Relaxed structures: P63/mcm Hf5Ge3(10-10) on F-43m AlP(110)

1 cell of Hf5Ge3(10-10) on 2 of AlP(110), with [0001] along [001]; the film is strained by −0.7% and −2.5% in the plane and +1.4% along its normal. The learned potential PET-MAD placed the film on the substrate, for up to three pairs of terminations. DFT then relaxed up to 6 Å on each side of the interface, with the rest of the substrate held and the rest of the film rigid, and the same atoms of each slab alone.

The interface (20 Al, 12 Ge, 20 Hf and 20 P atoms), relaxed in r2SCAN+rVV10:
72
Lattice="0 5.4636 0 -7.7267 0 0 0 0 44.8" pbc="T T F"
P -3.868 1.223 6.622
P -0.005 1.223 6.622
Al -5.799 2.326 7.23
Al -1.936 2.326 7.23
Al -3.864 0.003 8.645
Al -0.001 0.003 8.645
P -5.797 4.099 8.739
P -1.934 4.099 8.739
P -3.863 1.342 10.638
P 0 1.342 10.638
Al -5.794 2.717 10.677
Al -1.93 2.717 10.677
Al -3.863 0 12.584
Al 0 0 12.584
P -5.795 4.098 12.584
P -1.932 4.098 12.584
P -3.863 1.366 14.516
P 0 1.366 14.516
Al -5.795 2.732 14.516
Al -1.932 2.732 14.516
Al -3.863 0 16.448
Al 0 0 16.448
P -5.795 4.098 16.448
P -1.932 4.098 16.448
P -3.863 1.366 18.379
P 0 1.366 18.379
Al -5.795 2.732 18.379
Al -1.932 2.732 18.379
Al -3.846 0.021 20.315
P -5.788 4.137 20.299
P -1.951 4.067 20.339
Al -0.03 5.444 20.293
P -7.719 1.366 22.19
Al -5.833 2.727 22.172
P -3.891 1.388 22.262
Al -1.906 2.764 22.339
P -1.865 4.337 24.136
Al -4.174 5.395 24.1
P -6.038 3.741 24.326
Al -7.698 0.421 24.365
Hf -0.411 3.055 26.061
Hf -2.363 0.404 26.178
Hf -5.258 1.84 26.388
Hf -5.244 4.568 26.637
Ge -2.932 3.107 27.034
Ge -7.569 0.408 27.123
Ge -6.766 3.151 28.519
Ge -3.793 0.495 28.56
Hf -1.437 4.503 28.948
Hf -1.383 1.774 28.956
Hf -6.235 0.411 29.581
Hf -4.317 3.172 29.555
Hf -3.332 0.41 31.258
Ge -0.564 0.41 31.258
Hf -7.233 3.142 31.258
Ge -2.275 3.142 31.258
Hf -6.258 0.41 33.014
Hf -4.308 3.142 33.014
Hf -1.419 1.777 33.562
Hf -1.417 4.508 33.562
Ge -3.776 0.411 33.968
Ge -6.787 3.142 33.969
Ge -7.647 0.41 35.489
Ge -2.919 3.143 35.486
Hf -5.283 1.775 35.907
Hf -5.282 4.506 35.907
Hf -2.397 0.41 36.506
Hf -0.446 3.141 36.502
Hf -7.163 0.411 38.124
Hf -3.408 3.142 38.119
Ge -4.403 0.409 38.247
Ge -6.17 3.142 38.243

The strained slab of P63/mcm Hf5Ge3(10-10) alone (12 Ge and 20 Hf atoms), relaxed in r2SCAN+rVV10:
32
Lattice="0 5.4636 0 -7.7267 0 0 0 0 25.6" pbc="T T F"
Hf -2.559 0.464 6.811
Hf -0.313 3.194 6.811
Hf -5.299 1.829 7.276
Hf -5.299 4.561 7.275
Ge -7.681 0.462 7.351
Ge -2.918 3.196 7.352
Ge -3.815 0.463 9.212
Ge -6.784 3.195 9.212
Hf -1.436 1.829 9.494
Hf -1.436 4.56 9.494
Hf -6.321 0.463 10.075
Hf -4.279 3.194 10.076
Hf -3.349 0.462 11.845
Ge -0.58 0.462 11.845
Hf -7.249 3.194 11.845
Ge -2.291 3.194 11.845
Hf -6.274 0.462 13.601
Hf -4.324 3.194 13.601
Hf -1.435 1.829 14.148
Hf -1.434 4.56 14.149
Ge -3.793 0.464 14.555
Ge -6.804 3.194 14.556
Ge -7.664 0.463 16.075
Ge -2.935 3.195 16.073
Hf -5.299 1.827 16.494
Hf -5.298 4.558 16.494
Hf -2.414 0.462 17.093
Hf -0.462 3.194 17.089
Hf -7.179 0.464 18.711
Hf -3.424 3.195 18.705
Ge -4.42 0.462 18.834
Ge -6.186 3.195 18.829

The interface (20 Al, 12 Ge, 20 Hf and 20 P atoms), relaxed in r2SCAN+rVV10:
72
Lattice="0 5.4636 0 -7.7267 0 0 0 0 46.08" pbc="T T F"
P -3.868 1.223 7.088
P -0.005 1.223 7.088
Al -5.799 2.326 7.695
Al -1.936 2.326 7.695
Al -3.864 0.003 9.11
Al -0.001 0.003 9.11
P -5.797 4.099 9.204
P -1.934 4.099 9.204
P -3.863 1.342 11.103
P 0 1.342 11.103
Al -5.794 2.717 11.142
Al -1.93 2.717 11.142
Al -3.863 0 13.05
Al 0 0 13.05
P -5.795 4.098 13.05
P -1.932 4.098 13.05
P -3.863 1.366 14.981
P 0 1.366 14.981
Al -5.795 2.732 14.981
Al -1.932 2.732 14.981
Al -3.863 0 16.913
Al 0 0 16.913
P -5.795 4.098 16.913
P -1.932 4.098 16.913
P -3.863 1.366 18.845
P 0 1.366 18.845
Al -5.795 2.732 18.845
Al -1.932 2.732 18.845
Al -3.88 0.011 20.784
P -5.797 4.09 20.803
P -1.949 4.113 20.764
Al -0.002 5.456 20.775
P -3.874 1.373 22.725
P -0.03 1.39 22.676
Al -5.823 2.714 22.746
Al -1.947 2.739 22.676
P -5.838 4.148 24.65
P -1.917 4.054 24.616
Al -3.848 5.41 24.612
Al -0.044 0.174 24.683
Ge -4.178 1.166 26.744
Ge -7.079 3.694 26.665
Hf -1.756 2.48 26.881
Hf -1.757 5.155 26.998
Hf -6.731 1.032 27.44
Hf -4.616 3.853 27.674
Ge -0.912 1.11 29.302
Hf -7.419 3.827 29.349
Ge -2.521 3.779 29.323
Hf -3.698 1.063 29.386
Hf -6.563 1.085 31.068
Hf -4.58 3.807 31.098
Hf -1.711 2.447 31.652
Hf -1.711 5.178 31.652
Ge -4.07 1.081 32.041
Ge -7.078 3.812 32.041
Ge -0.207 1.081 33.582
Ge -3.215 3.812 33.582
Hf -5.574 2.447 33.971
Hf -5.574 5.178 33.971
Hf -2.696 1.08 34.518
Hf -0.726 3.812 34.516
Hf -7.588 1.081 36.269
Ge -4.713 1.083 36.294
Ge -6.441 3.814 36.296
Hf -3.568 3.814 36.273
Hf -2.708 1.082 38.118
Hf -0.72 3.812 38.116
Hf -5.576 2.445 38.602
Hf -5.583 5.178 38.601
Ge -0.204 1.085 39.05
Ge -3.228 3.818 39.055

The strained slab of P63/mcm Hf5Ge3(10-10) alone (12 Ge and 20 Hf atoms), relaxed in r2SCAN+rVV10:
32
Lattice="0 5.4636 0 -7.7267 0 0 0 0 25.6" pbc="T T F"
Ge -4.148 0.975 6.568
Ge -7.204 3.705 6.568
Hf -1.814 2.34 7.024
Hf -1.813 5.073 7.022
Hf -6.641 0.975 7.525
Hf -4.71 3.71 7.539
Hf -3.82 0.977 9.334
Ge -0.951 0.977 9.314
Hf -7.52 3.708 9.336
Ge -2.661 3.708 9.316
Hf -6.658 0.978 11.099
Hf -4.676 3.713 11.102
Hf -1.803 2.345 11.641
Hf -1.803 5.077 11.641
Ge -4.162 0.979 12.03
Ge -7.17 3.711 12.03
Ge -0.299 0.979 13.571
Ge -3.307 3.711 13.571
Hf -5.666 2.345 13.96
Hf -5.666 5.077 13.96
Hf -2.788 0.979 14.507
Hf -0.818 3.711 14.505
Hf -7.68 0.98 16.258
Ge -4.806 0.982 16.283
Ge -6.533 3.712 16.285
Hf -3.66 3.712 16.262
Hf -2.8 0.981 18.107
Hf -0.812 3.711 18.105
Hf -5.668 2.344 18.591
Hf -5.675 5.077 18.59
Ge -0.296 0.983 19.039
Ge -3.32 3.716 19.044

The interface (20 Al, 12 Ge, 20 Hf and 20 P atoms), relaxed in r2SCAN+rVV10:
72
Lattice="0 5.4636 0 -7.7267 0 0 0 0 44.8" pbc="T T F"
P -3.868 1.223 6.548
P -0.005 1.223 6.548
Al -5.799 2.326 7.156
Al -1.936 2.326 7.156
Al -3.864 0.003 8.57
Al -0.001 0.003 8.57
P -5.797 4.099 8.665
P -1.934 4.099 8.665
P -3.863 1.342 10.563
P 0 1.342 10.563
Al -5.794 2.717 10.602
Al -1.93 2.717 10.602
Al -3.863 0 12.51
Al 0 0 12.51
P -5.795 4.098 12.51
P -1.932 4.098 12.51
P -3.863 1.366 14.442
P 0 1.366 14.442
Al -5.795 2.732 14.442
Al -1.932 2.732 14.442
Al -3.863 0 16.373
Al 0 0 16.373
P -5.795 4.098 16.373
P -1.932 4.098 16.373
P -3.863 1.366 18.305
P 0 1.366 18.305
Al -5.795 2.732 18.305
Al -1.932 2.732 18.305
P -1.926 4.134 20.19
Al -3.895 5.46 20.233
Al -7.713 0.025 20.281
P -5.817 4.083 20.27
Al -1.867 2.664 22.016
P -3.886 1.444 22.109
Al -5.853 2.764 22.244
P -7.709 1.294 22.305
P -1.939 4.007 23.885
Al -3.787 5.435 23.901
P -5.787 4.193 24.212
Al -0.312 0.137 24.492
Ge -4.787 3.023 26.146
Ge -3.035 0.534 26.209
Hf -5.855 0.348 26.282
Hf -1.86 3.151 26.277
Hf -0.946 0.442 27.835
Hf -6.772 3.164 27.994
Hf -3.885 4.528 28.397
Hf -3.869 1.795 28.557
Ge -6.231 0.426 28.954
Ge -1.524 3.187 28.96
Ge -2.354 0.409 30.416
Ge -5.365 3.186 30.45
Hf -0.007 1.803 30.861
Hf -0.005 4.529 30.88
Hf -4.842 0.435 31.405
Hf -2.891 3.167 31.405
Ge -6.875 0.435 33.161
Hf -1.916 0.435 33.161
Hf -5.817 3.167 33.161
Ge -0.859 3.167 33.161
Hf -4.873 0.43 34.919
Hf -2.863 3.168 34.92
Hf -0.005 1.8 35.512
Hf -0.006 4.532 35.514
Ge -2.389 0.439 35.806
Ge -5.347 3.164 35.808
Ge -6.245 0.435 37.564
Ge -1.487 3.17 37.567
Hf -3.865 1.8 37.785
Hf -3.868 4.531 37.781
Hf -1.117 0.441 38.237
Hf -6.618 3.166 38.24

The strained slab of P63/mcm Hf5Ge3(10-10) alone (12 Ge and 20 Hf atoms), relaxed in r2SCAN+rVV10:
32
Lattice="0 5.4636 0 -7.7267 0 0 0 0 25.6" pbc="T T F"
Ge -3.029 0.447 6.744
Ge -4.728 3.179 6.746
Hf -5.806 0.447 6.924
Hf -1.951 3.18 6.925
Hf -0.985 0.447 8.507
Hf -6.772 3.179 8.508
Hf -3.879 1.813 9.088
Hf -3.878 4.545 9.088
Ge -6.244 0.447 9.547
Ge -1.513 3.179 9.548
Ge -2.373 0.447 11.029
Ge -5.384 3.179 11.029
Hf -0.015 1.813 11.461
Hf -0.015 4.545 11.461
Hf -4.854 0.447 11.998
Hf -2.903 3.179 11.998
Ge -6.886 0.447 13.754
Hf -1.928 0.447 13.754
Hf -5.829 3.179 13.754
Ge -0.87 3.179 13.754
Hf -4.885 0.443 15.512
Hf -2.875 3.18 15.513
Hf -0.017 1.813 16.105
Hf -0.018 4.544 16.107
Ge -2.401 0.452 16.399
Ge -5.359 3.177 16.401
Ge -6.257 0.447 18.157
Ge -1.499 3.183 18.159
Hf -3.877 1.812 18.378
Hf -3.879 4.543 18.373
Hf -1.129 0.454 18.83
Hf -6.63 3.178 18.833
